Relaxed structures: InAs0.9375Sb0.0625/AlAs0.375Sb0.625 on GaSb(001)

Each layer is strained to the substrate's lattice, and an alloy is one quasirandom cell.

A superlattice of the two layers (Al24As34In24Sb14), relaxed in r2SCAN:
96
Lattice="8.6394 0 0 0 8.6394 0 0 0 35.8722" pbc="T T T"
In 4.289 0.009 0.674
In 0.029 0.073 0.739
In 0.029 4.247 0.739
In 4.289 4.31 0.674
As 6.46 0.011 2.207
As 6.46 4.309 2.207
As 2.179 0.011 2.268
As 2.179 4.309 2.268
In 6.478 6.48 3.744
In 2.192 2.16 3.797
In 6.446 2.16 3.757
In 2.162 6.48 3.783
As 4.329 2.16 5.343
As 8.629 2.16 5.255
As 4.33 6.48 5.31
As 8.63 6.48 5.299
In 8.637 0.025 6.808
In 8.637 4.295 6.808
In 4.322 4.328 6.86
In 4.322 8.631 6.86
As 2.138 0.02 8.368
As 6.501 0.021 8.365
As 2.138 4.299 8.368
As 6.501 4.299 8.365
In 2.155 2.16 9.949
In 6.484 2.16 9.936
In 2.069 6.48 9.865
In 6.57 6.48 9.85
As 4.329 2.16 11.487
As 8.63 2.16 11.487
Sb 4.329 6.48 11.488
As 8.629 6.48 11.483
In 8.622 0.001 13.025
In 8.622 4.319 13.025
In 4.338 0.09 13.119
In 4.338 4.23 13.119
As 2.134 0.014 14.566
As 6.507 0.014 14.642
As 2.134 4.306 14.566
As 6.507 4.305 14.642
In 2.116 2.16 16.093
In 2.163 6.48 16.075
In 6.52 2.16 16.196
In 6.482 6.48 16.178
As 4.268 2.16 17.637
As 0.052 2.16 17.738
As 0.056 6.48 17.689
As 4.271 6.48 17.679
Al 4.205 0.025 18.955
Al 0.125 4.332 19.009
Al 4.205 4.295 18.955
Al 0.125 8.627 19.009
As 2.187 0.01 20.427
Sb 6.464 0.01 20.393
As 2.187 4.31 20.427
Sb 6.464 4.309 20.393
Al 2.176 2.16 21.802
Al 2.249 6.48 21.752
Al 6.475 2.16 21.946
Al 6.367 6.48 21.899
As 0.034 2.16 23.206
As 4.293 2.16 23.213
As 4.274 6.48 23.235
Sb 0.023 6.48 23.273
Al 4.303 0.011 24.561
Al 4.303 4.309 24.561
Al 0.013 0.138 24.672
Al 0.013 4.181 24.672
Sb 2.196 0.044 26.174
Sb 6.441 0.042 26.179
Sb 2.196 4.275 26.174
Sb 6.441 4.278 26.179
Al 2.166 6.48 27.65
Al 6.478 6.48 27.702
Al 2.28 2.16 27.776
Al 6.346 2.16 27.819
Sb 0.027 2.16 29.234
As 4.279 2.16 29.247
Sb 0.038 6.48 29.239
Sb 4.288 6.48 29.24
Al 4.215 0.118 30.688
Al 4.215 4.202 30.688
Al 0.124 0.007 30.798
Al 0.124 4.313 30.798
As 2.209 0.037 32.186
Sb 6.451 0.038 32.172
As 2.209 4.283 32.186
Sb 6.451 4.282 32.172
Al 2.283 6.48 33.484
Al 2.174 2.16 33.598
Al 6.329 6.48 33.647
Al 6.485 2.16 33.764
Sb 0.028 6.48 34.939
As 0.048 2.16 34.986
As 4.287 2.16 34.986
As 4.261 6.48 34.994
